Relaxed structures: amorphous SiO2/HfO2 with an oxide layer of 75% Ga and 25% Po

Each slab has the added oxide between SiO2 below and HfO2 above. Learned potentials melted, quenched and relaxed it. DFT then relaxed only its middle, for up to 12 steps.

A slab (Ga6Hf24O109Po2Si24), relaxed in r2SCAN:
165
Lattice="10.5 0 0 0 10.5 0 0 0 29" pbc="T T F"
O 1.71 0.561 5.266
O 2.025 3.406 5.393
O 9.518 6.581 5.645
O 8.828 3.955 5.704
O 2.77 6.049 5.655
O 10.242 9.147 5.739
O 4.935 7.755 5.768
O 2.35 8.626 5.773
Si 1.447 2 5.986
O 10.325 1.927 6.109
Si 1.227 9.735 6.109
O 7.623 1.511 6.214
Si 3.375 7.465 6.224
O 7.717 8.217 6.32
Si 2.111 4.739 6.369
Si 9.323 7.994 6.427
Si 8.882 2.516 6.481
Si 9.522 5.212 6.488
Si 6.15 8.318 6.74
O 5.924 9.937 6.832
O 0.576 4.932 6.867
Si 6.875 0.625 7.38
O 2.175 1.933 7.444
O 3.033 4.495 7.665
O 1.116 10.161 7.698
O 3.365 7.484 7.849
O 8.635 5.38 7.855
O 9.944 7.774 7.934
O 8.842 2.826 8.079
O 5.944 7.46 8.12
O 8.086 10.448 8.225
O 5.98 1.523 8.372
Si 1.67 0.915 8.596
Si 8.258 4.146 8.831
Si 4.543 7.228 8.938
O 6.67 3.954 9.054
Si 3.395 4.395 9.24
O 2.922 0.314 9.409
Si 5.826 2.671 9.483
O 4.282 5.734 9.548
Si 10.315 7.944 9.541
O 4.295 3.086 9.564
O 0.84 1.798 9.685
O 1.422 7.975 9.775
Si 8.469 10.398 9.818
O 4.066 8.307 10.019
O 9.694 9.372 9.998
O 2.101 4.09 10.196
O 8.758 3.918 10.37
O 7.099 9.898 10.445
O 8.87 1.257 10.635
O 9.84 6.808 10.654
Si 2.652 8.172 10.798
O 6.545 2.345 10.907
Si 1.487 2.731 10.901
Si 3.205 0.389 10.999
O 4.77 0.272 11.216
Si 8.139 2.599 11.153
O 2.63 1.774 11.585
Si 6.035 9.877 11.634
O 2.493 9.559 11.657
O 2.856 6.93 11.845
O 5.782 8.278 11.786
O 0.479 3.084 12.082
Si 9.693 6.815 12.311
O 6.479 5.854 12.387
O 8.341 7.676 12.57
O 8.23 3.012 12.746
Si 6.738 7.409 12.745
O 6.523 10.417 13.043
O 9.366 5.32 13.1
O 0.422 7.478 13.124
Ga 7.506 4.705 13.283
Ga 9.974 3.451 13.494
Po 2.587 7.319 13.801
O 6.323 7.934 14.226
O 2.028 5.54 14.342
O 6.831 4.726 14.943
Hf 6.208 10.011 14.937
O 4.266 6.46 15.021
O 6.58 1.737 15.157
O 9.722 2.682 15.155
O 4.243 0.192 15.439
O 8.1 10.14 15.474
O 3.963 2.926 15.608
Po 10.181 7.042 15.811
O 8.237 7.082 15.799
Ga 5.953 3.338 15.889
Hf 6.206 6.682 15.996
Si 3.436 1.439 16.079
Hf 3.286 4.962 16.054
O 1.807 1.3 16.172
Hf 8.173 1.325 16.325
O 1.394 4.275 16.322
O 0.372 8.853 16.38
O 5.637 8.624 16.526
Ga 0.519 2.664 16.559
O 5.217 4.84 16.881
O 7.061 3.04 17.425
O 9.949 1.113 17.509
O 6.641 0.449 17.631
O 2.802 6.23 17.552
O 3.829 1.227 17.672
O 10.305 6.285 17.699
Hf 1.137 10.018 17.901
O 6.698 6.475 17.96
Hf 4.856 9.82 17.962
O 2.939 9.076 18.114
O 10.472 3.525 18.228
Ga 1.234 4.941 18.217
O 2.62 3.722 18.61
Hf 6.607 4.624 18.858
O 0.515 8.811 19.212
Hf 6.7 1.647 19.292
Hf 3.347 7.089 19.276
O 5.075 8.339 19.314
O 8.258 8.463 19.337
Hf 9.832 2.079 19.427
Hf 3.407 2.223 19.404
O 5.251 3.151 19.436
Hf 9.773 7.286 19.419
O 1.382 1.024 19.515
Ga 6.743 7.516 19.547
O 8.081 3.189 19.597
O 4.941 0.546 19.803
O 8.412 0.67 19.84
O 4.855 5.806 19.8
O 1.418 6.026 19.801
O 8.196 5.81 19.864
O 10.108 7.061 21.448
O 3.109 1.811 21.457
O 6.609 1.818 21.463
O 10.103 1.815 21.451
O 3.118 7.059 21.453
O 6.624 7.066 21.457
O 10.113 4.532 21.649
O 3.116 9.784 21.645
O 10.111 9.787 21.642
O 3.114 4.532 21.653
O 6.613 4.538 21.66
O 6.614 9.788 21.652
Hf 1.362 0.399 21.93
Hf 4.864 0.402 21.943
Hf 8.362 0.406 21.937
Hf 1.363 5.645 21.935
Hf 4.864 5.65 21.942
Hf 8.366 5.654 21.939
Hf 3.11 3.061 23.045
Hf 6.611 3.068 23.049
Hf 10.11 3.062 23.041
Hf 3.115 8.313 23.035
Hf 6.619 8.316 23.041
Hf 10.114 8.315 23.031
O 1.355 1.765 23.406
O 4.857 1.768 23.419
O 8.362 1.773 23.415
O 1.364 7.018 23.401
O 4.869 7.019 23.412
O 8.374 7.022 23.414
O 1.361 4.209 23.469
O 4.858 4.211 23.473
O 8.363 4.216 23.47
O 1.365 9.459 23.456
O 4.864 9.459 23.465
O 8.367 9.466 23.463

A slab (Ga6Hf24O109Po2Si24), relaxed in r2SCAN:
165
Lattice="10.5 0 0 0 10.5 0 0 0 29" pbc="T T F"
O 8.546 9.016 5.19
O 9.991 1.163 5.387
O 8.214 6.169 5.42
O 1.482 3.083 5.815
O 9.409 3.753 5.832
Si 9.007 10.452 5.941
O 6.736 4.058 6.016
Si 7.879 7.685 5.953
O 2.165 5.665 6.099
O 6.249 7.796 6.109
O 7.59 0.715 6.158
Si 10.462 2.546 6.176
Si 8.198 4.75 6.263
O 4.088 3.887 6.436
O 3.49 7.952 6.402
Si 2.477 4.132 6.583
O 5.176 10.099 6.625
Si 4.969 8.501 6.847
Si 2.273 7.023 6.997
O 0.841 7.789 7.046
Si 5.566 3.624 7.064
Si 6.334 0.602 7.177
O 9.816 9.944 7.267
O 5.664 2.043 7.377
O 8.616 7.689 7.391
O 10.492 2.224 7.759
Si 10.016 8.405 7.767
O 8.33 4.993 7.879
O 2.137 4.033 8.168
O 4.992 8.235 8.435
O 6.987 0.029 8.542
O 5.89 4.426 8.463
O 2.608 6.528 8.522
Si 1.01 2.985 8.842
Si 7.31 4.896 9.143
O 10.204 8.041 9.363
O 3.642 0.206 9.472
O 8.685 1.745 9.674
O 1.742 1.927 9.813
O 10.458 3.746 9.817
O 7.117 6.377 9.809
Ga 4.531 9.193 9.849
Si 7.377 0.834 9.923
Si 2.706 6.722 10.075
O 7.889 4.037 10.372
O 6.132 1.707 10.491
Si 9.168 3.049 10.512
O 2.751 8.343 10.468
Si 2.802 0.98 10.582
O 4.131 6.247 10.615
O 1.288 6.239 10.7
Si 10.454 7.221 10.759
O 7.79 10.254 11.02
O 4.934 3.957 11.176
O 9.225 6.315 11.303
Si 7.592 6.591 11.353
O 5.353 9.261 11.445
O 3.727 1.796 11.61
Si 5.215 2.436 11.628
O 1.985 10.493 11.641
Si 4.882 5.418 11.795
O 0.433 8.361 11.829
Si 1.956 8.901 11.843
Si 6.839 9.425 12.041
O 9.436 2.698 12.054
O 7.597 8.008 12.085
O 6.408 5.824 12.197
O 5.844 2.489 13.086
O 3.879 5.662 13.056
O 2.769 8.24 13.076
O 6.913 10.085 13.508
Po 0.173 2.281 13.629
O 10.023 0.451 13.802
Si 3.347 6.933 13.92
O 4.42 0.416 14.424
Ga 8.391 10.488 14.521
Ga 5.876 1.535 14.609
O 9.515 3.616 14.677
O 4.636 7.531 14.705
O 2.194 6.439 14.907
O 7.722 1.624 15.027
O 7.298 5.325 15.6
O 8.556 9.25 15.796
Po 3.922 9.674 15.837
O 0.889 2.233 16.007
Hf 7.692 3.455 16.061
Hf 6.072 6.807 16.062
O 5.829 2.571 16.235
Ga 0.103 3.869 16.218
Ga 1.165 7.033 16.247
O 0.618 8.74 16.225
O 5.719 8.845 16.457
O 0.039 5.604 16.622
O 4.797 5.71 16.927
Si 9.689 9.086 16.937
O 4.675 0.405 17.22
O 9.257 3.205 17.415
O 9.183 7.841 17.847
O 9.818 10.496 17.839
O 2.046 0.455 17.954
Hf 0.541 1.683 18.012
O 1.741 6.824 18.032
O 6.96 3.734 18.115
O 7.174 0.309 18.217
O 6.565 7.129 18.194
Hf 5.748 1.873 18.261
O 1.299 3.755 18.275
Ga 0.474 5.488 18.518
Hf 5.776 9.323 18.484
Hf 5.575 5.234 18.699
O 4.447 3.342 18.842
O 3.91 8.658 18.865
O 9.383 5.463 19.411
O 4.854 0.501 19.58
Hf 8.377 3.607 19.641
Hf 8.311 7.333 19.596
Hf 2.925 0.058 19.666
Hf 8.552 0.164 19.733
O 9.653 1.939 19.663
Hf 2.747 3.819 19.738
Hf 2.732 7.275 19.699
O 4.01 5.66 19.803
O 1.962 1.936 20.105
O 7.017 2.094 20.12
O 6.871 8.927 20.136
O 9.375 8.948 20.129
O 6.986 5.4 20.19
O 1.538 5.493 20.21
O 1.766 8.975 20.244
O 2.887 0.219 21.827
O 8.139 0.221 21.835
O 2.885 3.723 21.828
O 8.136 3.724 21.835
O 2.888 7.221 21.827
O 8.138 7.22 21.834
O 0.359 0.226 22.026
O 5.611 0.228 22.026
O 0.357 3.725 22.023
O 5.61 3.727 22.027
O 0.36 7.225 22.025
O 5.612 7.227 22.028
Hf 1.473 1.977 22.311
Hf 6.725 1.977 22.318
Hf 1.474 5.475 22.311
Hf 6.726 5.476 22.32
Hf 1.475 8.975 22.312
Hf 6.727 8.977 22.319
Hf 4.138 0.225 23.412
Hf 9.391 0.225 23.419
Hf 4.138 3.725 23.412
Hf 9.391 3.725 23.418
Hf 4.138 7.226 23.413
Hf 9.391 7.225 23.417
O 0.036 1.976 23.839
O 2.844 1.974 23.782
O 5.285 1.976 23.84
O 8.095 1.977 23.791
O 0.038 5.474 23.838
O 2.845 5.477 23.783
O 5.285 5.475 23.84
O 8.096 5.477 23.794
O 0.037 8.977 23.838
O 2.845 8.973 23.785
O 5.285 8.978 23.839
O 8.097 8.973 23.792

A slab (Ga6Hf24O109Po2Si24), relaxed in r2SCAN:
165
Lattice="10.5 0 0 0 10.5 0 0 0 29" pbc="T T F"
O 1.194 2.421 5.248
O 9.444 0.815 5.608
O 1.853 4.984 5.631
O 3.773 2.955 5.673
O 1.628 7.661 5.726
O 5.391 8.342 5.882
O 7.312 9.922 5.907
O 5.031 0.62 6.022
Si 2.246 3.444 5.966
O 3.962 6.274 5.952
O 1.341 10.381 6.027
Si 0.433 1.247 6.07
O 9.752 8.802 6.197
Si 2.404 6.354 6.321
O 6.418 5.698 6.453
Si 0.856 8.887 6.464
Si 5.823 9.786 6.496
Si 8.786 10.09 6.46
Si 4.861 2.137 6.58
O 6.269 3.005 6.592
Si 5.295 6.881 6.596
Si 6.443 4.4 7.445
O 0.125 1.775 7.573
O 2.088 3.343 7.565
O 2.34 6.485 7.95
O 4.353 1.982 8.132
O 1.108 8.76 8.062
O 5.719 9.681 8.124
O 8.699 10.322 8.075
O 5.27 7.155 8.198
O 5.158 4.375 8.441
O 7.704 4.504 8.476
Si 0.986 2.712 8.553
Si 1.553 7.498 8.963
Si 5.941 8.342 9.053
O 0.121 3.906 9.201
Si 4.647 3.102 9.31
O 7.535 8.29 9.332
Si 8.941 4.046 9.515
Si 8.307 9.724 9.518
O 1.518 1.756 9.73
O 0.278 6.91 9.757
O 8.44 2.634 10.104
O 2.675 7.873 10.052
O 7.327 0.286 10.232
O 3.427 3.691 10.243
O 5.783 2.482 10.277
O 5.163 8.602 10.42
O 9.595 9.445 10.458
O 9.139 5.132 10.697
Si 7.184 1.808 10.764
Si 10.468 6.023 11.092
Si 3.931 7.779 11.052
Si 1.438 1.478 11.304
O 1.443 5.298 11.364
O 4.531 6.353 11.471
Si 2.61 4.198 11.558
O 2.595 0.413 11.655
O 0.005 0.95 11.856
Si 10.052 9.868 11.942
O 1.748 2.874 12.097
O 7.304 1.774 12.357
O 9.936 6.782 12.41
O 3.464 8.5 12.417
O 0.885 9.109 12.453
Si 2.406 9.672 12.7
O 6.537 4.277 12.852
O 3.577 4.399 12.876
O 8.809 9.631 12.97
Hf 5.358 5.683 13.171
Ga 8.733 6.292 13.676
O 6.964 6.899 13.762
Hf 7.689 3 13.885
O 9.101 4.467 14.06
O 2.624 10.227 14.172
Po 2.656 3.088 14.51
Si 8.451 10.13 14.463
O 8.702 1.233 14.624
O 1.74 4.814 14.865
O 7.043 9.628 15.096
O 0.749 2.602 15.249
O 5.059 5.648 15.212
O 4.428 8.451 15.175
O 9.464 6.592 15.428
O 6.66 2.991 15.525
O 9.681 9.671 15.462
Ga 2.713 9.147 15.658
Hf 10.404 4.621 15.754
O 1.615 7.607 15.759
Po 6.163 7.891 15.835
O 3.92 3.381 16.108
Ga 10.345 8.061 16.07
Hf 10.185 1.234 16.214
O 1.506 0.068 16.391
Si 4.632 4.78 16.504
O 9.272 3.221 16.6
Ga 7.299 2.565 17.162
O 8.355 0.979 17.435
O 3.578 5.671 17.396
Ga 2.06 6.828 17.527
O 0.66 5.496 17.555
O 5.823 4.674 17.651
O 2.854 8.618 17.697
O 5.476 8.787 17.755
O 0.202 8.535 17.854
O 5.791 1.503 17.975
O 8.026 8.548 17.996
O 0.332 1.38 18.137
Hf 1.464 10.159 18.338
Hf 6.939 10.207 18.374
O 8.534 5.869 18.866
O 7.88 3.103 18.953
O 3.14 3.258 19.106
Ga 10.231 5.188 19.241
O 3.178 0.042 19.288
Hf 6.947 4.921 19.345
Hf 4.18 8.606 19.292
Hf 9.327 1.726 19.421
Hf 4.383 1.755 19.395
Hf 9.405 8.478 19.43
Hf 3.858 5.091 19.475
O 2.889 6.85 19.469
O 5.545 6.474 19.828
O 8.264 10.416 19.816
O 10.472 3.44 19.892
O 0.241 10.086 19.945
O 5.536 10.187 19.932
O 5.482 3.485 20.011
O 0.126 6.859 19.982
O 4.218 1.55 21.563
O 9.468 1.552 21.562
O 4.217 5.053 21.562
O 9.467 5.053 21.56
O 4.217 8.551 21.561
O 9.467 8.554 21.56
O 1.496 1.544 21.758
O 6.745 1.546 21.759
O 1.495 5.043 21.757
O 6.746 5.044 21.76
O 1.495 8.544 21.757
O 6.745 8.544 21.757
Hf 0.383 3.294 22.046
Hf 5.633 3.296 22.047
Hf 0.383 6.795 22.044
Hf 5.633 6.795 22.046
Hf 0.382 10.295 22.046
Hf 5.632 10.294 22.045
Hf 2.968 1.544 23.148
Hf 8.219 1.545 23.147
Hf 2.968 5.044 23.147
Hf 8.219 5.045 23.146
Hf 2.969 8.543 23.145
Hf 8.219 8.544 23.146
O 4.263 3.299 23.518
O 9.514 3.3 23.516
O 4.264 6.799 23.519
O 9.514 6.8 23.517
O 4.264 10.296 23.518
O 9.514 10.299 23.519
O 1.822 3.293 23.572
O 7.073 3.294 23.574
O 1.823 6.793 23.57
O 7.074 6.794 23.571
O 1.823 10.293 23.572
O 7.073 10.294 23.57

A slab (Ga6Hf24O109Po2Si24), relaxed in r2SCAN:
165
Lattice="10.5 0 0 0 10.5 0 0 0 29" pbc="T T F"
O 4.05 3.231 5.333
O 6.595 4.036 5.405
O 1.349 4.02 5.585
O 7.47 6.649 5.596
O 6.12 1.372 5.742
O 3.249 5.728 5.816
O 5.039 7.69 5.751
Si 5.555 2.891 5.918
O 9.084 4.483 6.004
O 6.96 9.418 5.953
Si 2.902 4.169 6.066
Si 7.578 5.099 6.17
Si 6.583 7.89 6.232
O 8.576 0.774 6.424
Si 0.034 3.964 6.57
Si 3.808 7.034 6.58
Si 7.029 0.372 6.679
O 2.605 8.134 6.69
O 0.534 10.145 6.922
O 0.008 2.388 6.958
Si 9.966 0.881 7.234
O 5.448 2.96 7.524
Si 1.488 8.949 7.575
O 2.979 3.756 7.657
O 6.995 5.216 7.705
O 0.316 5.029 7.761
O 6.71 7.757 7.857
O 4.504 6.445 7.954
O 0.514 7.755 8.131
O 6.599 0.377 8.303
Si 6.077 6.374 8.424
Si 4.164 3.02 8.481
O 2.411 9.719 8.661
O 9.461 0.794 8.764
Si 0.559 6.25 8.772
O 3.743 1.508 8.889
O 1.994 6.371 9.536
Si 2.672 0.509 9.583
O 1.319 1.359 9.634
O 4.466 3.998 9.707
Si 6.694 0.361 9.921
Si 10.279 1.545 9.934
O 10.004 3.111 9.954
O 9.966 5.822 9.955
O 6.135 6.064 9.989
O 7.92 9.884 10.374
O 6.896 1.877 10.593
O 5.407 10.147 10.572
Si 5.037 5.108 10.722
Si 9.588 4.46 10.769
O 8.007 4.264 10.97
Si 2.395 6.129 11.095
O 2.973 10.489 11.085
O 2.099 4.563 11.296
O 4.004 6.204 11.297
O 9.895 0.727 11.353
Si 6.967 3.189 11.577
Si 8.784 9.944 11.72
O 5.683 4.148 11.855
Si 4.412 10.315 11.859
O 9.739 8.721 12.063
O 10.256 4.369 12.247
O 1.636 7.05 12.167
O 1.609 2.328 12.251
Si 1.315 3.888 12.525
O 4.814 1.194 12.584
Ga 0.662 0.985 12.826
O 4.379 9.105 12.937
O 7.84 10.333 12.966
O 7.398 2.828 13.127
Hf 0.594 8.164 13.433
O 1.284 9.996 13.582
O 9.819 1.655 13.878
O 1.802 4.327 13.968
Ga 7.731 1.244 14.072
O 6.963 6.181 14.13
Ga 4.548 1.596 14.301
Po 5.664 7.94 14.263
O 4.519 3.393 14.713
Po 7.016 4.36 14.892
O 4.374 6.586 14.946
O 9.725 8.308 14.942
O 6.128 1.037 15.122
O 2.837 1.258 15.054
O 1.997 8.129 15.119
Si 9.965 1.789 15.497
Hf 2.727 3.373 15.54
O 8.877 4.741 15.508
O 8.363 1.98 15.759
Hf 1.809 10.085 15.819
O 0.502 2.954 15.957
Ga 2.855 6.73 15.952
O 0.082 0.45 16.069
O 5.674 8.852 16.096
O 2.085 5.13 16.435
Si 9.835 8.046 16.519
O 0.066 6.607 16.716
Hf 10.391 4.682 16.844
Ga 6.588 1.509 16.886
O 6.428 3.342 17.158
O 3.435 3.051 17.413
O 8.436 8.071 17.367
O 0.51 8.872 17.36
O 2.771 10.311 17.467
O 7.736 0.259 17.7
O 3.211 7.277 17.752
Hf 6.298 9.242 17.922
O 5.297 0.667 18.101
O 8.861 4.11 18.216
O 6.271 7.228 18.531
O 0.933 4.036 18.634
Hf 1.379 7.629 18.739
Hf 6.736 3.944 18.976
Hf 3.582 0.225 19.138
Hf 2.982 3.88 19.057
O 4.906 4.879 19.181
O 10.048 1.483 19.268
O 10.194 6.779 19.263
Hf 8.323 7.296 19.284
Ga 8.501 0.531 19.376
Hf 4.412 6.99 19.373
O 4.78 9.028 19.357
Hf 9.932 3.329 19.662
O 2.659 2.04 19.84
O 7.485 2.238 19.815
O 2.484 5.888 19.782
O 2.172 9.074 19.831
O 7.762 9.234 19.773
O 7.576 5.527 19.904
O 3.621 0.357 21.467
O 8.87 0.358 21.46
O 3.619 3.853 21.468
O 8.868 3.854 21.462
O 3.616 7.351 21.461
O 8.866 7.353 21.456
O 6.336 7.353 21.65
O 1.091 0.356 21.661
O 6.338 0.352 21.658
O 1.089 3.854 21.662
O 6.338 3.852 21.66
O 1.085 7.354 21.651
Hf 7.454 2.103 21.945
Hf 2.202 5.606 21.945
Hf 7.452 5.603 21.939
Hf 2.203 9.103 21.943
Hf 7.452 9.103 21.937
Hf 2.205 2.106 21.952
Hf 10.116 0.353 23.048
Hf 4.866 7.351 23.045
Hf 10.114 7.353 23.043
Hf 4.867 0.35 23.052
Hf 4.866 3.852 23.053
Hf 10.114 3.854 23.051
O 3.568 2.106 23.431
O 8.817 2.106 23.422
O 3.567 5.606 23.423
O 8.815 5.609 23.418
O 3.569 9.102 23.418
O 8.818 9.104 23.413
O 0.759 2.104 23.475
O 6.011 2.1 23.471
O 0.758 5.606 23.469
O 6.01 5.604 23.467
O 0.76 9.101 23.468
O 6.012 9.099 23.468

A slab (Ga6Hf24O109Po2Si24), relaxed in r2SCAN:
165
Lattice="10.5 0 0 0 10.5 0 0 0 29" pbc="T T F"
O 5.556 5.339 5.461
O 2.915 6.08 5.488
O 3.831 10.454 5.5
O 4.749 7.971 5.581
O 6.627 9.704 5.604
O 1.243 9.675 5.735
O 7.293 3.114 6.013
Si 4.431 6.442 5.966
O 9.223 9.119 6.003
Si 5.069 9.499 6.04
O 1.045 4.351 6.121
O 0.517 7.113 6.12
Si 2.395 0.167 6.298
O 1.891 1.73 6.353
O 9.864 2.401 6.424
Si 1.555 5.878 6.377
Si 6.113 4.17 6.459
Si 0.204 8.68 6.511
Si 7.862 9.688 6.681
Si 0.844 2.901 6.858
O 4.822 3.277 6.931
Si 8.362 2.306 6.99
O 8.015 0.734 7.169
O 4.457 6.346 7.58
O 5.171 9.845 7.639
O 6.718 4.893 7.798
O 2.683 10.059 7.785
O 7.599 8.615 7.896
O 1.917 5.953 7.958
O 0.293 8.938 8.118
Si 4.509 2.993 8.511
O 8.348 3.036 8.461
O 0.941 3.118 8.471
Si 3.371 5.82 8.643
Si 4.021 10.445 8.621
O 3.85 1.557 8.71
Si 7.117 3.914 9.042
O 3.652 4.265 9.06
O 10.216 0.876 9.243
O 5.895 2.902 9.333
Si 0.061 9.776 9.456
Si 7.787 8.78 9.55
Si 0.42 2.273 9.74
O 3.317 6.674 10.015
O 9.31 8.987 10.081
O 4.155 9.779 10.086
O 7.333 7.362 10.16
O 7.088 10.065 10.295
O 7.385 4.728 10.361
O 1.315 9.715 10.465
O 10.014 3.303 10.622
O 1.644 1.81 10.699
O 1.431 5.088 10.947
Si 7.761 6.11 11.087
O 9.421 5.965 11.173
Si 10.431 4.668 11.36
Si 2.676 6.069 11.39
Si 1.553 0.424 11.54
Si 4.272 9.859 11.708
Si 7.105 0.316 11.77
O 7.528 1.877 11.888
O 5.506 0.304 12.144
O 3.81 5.293 12.191
O 1.853 7.294 12.196
O 2.958 0.151 12.291
O 0.271 0.426 12.499
O 7.026 6.177 12.493
O 4.383 8.461 12.505
O 8.022 10.084 12.922
O 10.383 4.506 12.984
Ga 5.396 5.561 13.088
Po 0.325 6.953 13.448
O 2.13 2.717 13.498
O 5.844 3.797 13.53
Ga 7.253 2.578 13.562
Ga 0.462 3.041 14.04
Hf 9.622 0.055 14.055
Po 4.044 2.403 14.115
Si 4.505 8.227 14.164
O 9.099 2.258 14.364
O 4.808 6.667 14.415
O 1.693 6.218 14.644
O 0.066 8.717 14.698
O 5.737 9.088 14.693
O 6.307 1.529 14.771
O 3.101 8.761 14.867
O 0.708 0.843 15.102
O 8.019 7.112 15.429
Ga 6.639 10.38 15.475
O 3.816 3.766 15.579
O 3.503 0.948 15.702
O 0.25 3.945 15.661
O 7.957 4.48 15.811
Hf 1.936 10.025 15.82
O 8.52 10.134 15.891
Ga 9.125 3.121 16.181
Ga 1.238 5.376 16.152
Si 7.429 5.881 16.332
Hf 9.251 8.034 16.754
O 5.907 5.622 17.04
O 0.226 6.617 17.14
O 5.86 10.274 17.227
O 8.026 2.069 17.261
O 0.3 9.494 17.291
Hf 4.26 4.296 17.41
O 10.464 2.167 17.452
O 5.466 2.661 17.503
Hf 4.249 1.031 17.605
O 2.408 5.208 17.591
Hf 9.23 0.533 17.847
O 8.103 6.485 17.757
O 2.666 10.273 17.836
O 8.308 9.081 18.204
O 2.994 2.623 18.272
Hf 6.885 2.53 18.962
Hf 1.143 2.565 18.954
Hf 1.179 6.232 18.986
O 2.515 7.685 19.044
Hf 6.568 9.609 19.03
Hf 6.649 5.878 19.079
Hf 1.392 9.286 19.078
O 7.771 4.225 19.239
O 7.899 0.775 19.374
O 5.119 4.513 19.392
O 5.785 7.784 19.439
O 0.256 0.695 19.477
O 5.224 0.757 19.491
O 0.393 4.326 19.467
O 10.482 7.812 19.52
O 1.27 2.542 21.146
O 6.521 2.542 21.144
O 1.272 6.042 21.148
O 6.522 6.043 21.146
O 6.522 9.54 21.147
O 1.275 9.537 21.151
O 3.994 2.55 21.34
O 9.243 2.541 21.338
O 9.244 6.045 21.342
O 3.992 6.052 21.342
O 3.994 9.547 21.342
O 9.246 9.541 21.341
Hf 5.109 0.798 21.628
Hf 10.36 0.792 21.629
Hf 5.109 4.301 21.628
Hf 10.359 4.293 21.629
Hf 5.111 7.799 21.63
Hf 10.363 7.793 21.634
Hf 2.523 2.548 22.73
Hf 7.771 2.541 22.729
Hf 2.523 6.048 22.734
Hf 7.774 6.042 22.731
Hf 2.526 9.546 22.735
Hf 7.775 9.541 22.731
O 1.228 0.798 23.104
O 6.476 0.796 23.103
O 1.228 4.298 23.104
O 6.477 4.296 23.102
O 1.232 7.793 23.109
O 6.482 7.794 23.104
O 3.67 0.799 23.153
O 8.919 0.792 23.153
O 3.67 4.3 23.154
O 8.919 4.29 23.152
O 3.675 7.8 23.161
O 8.924 7.794 23.159
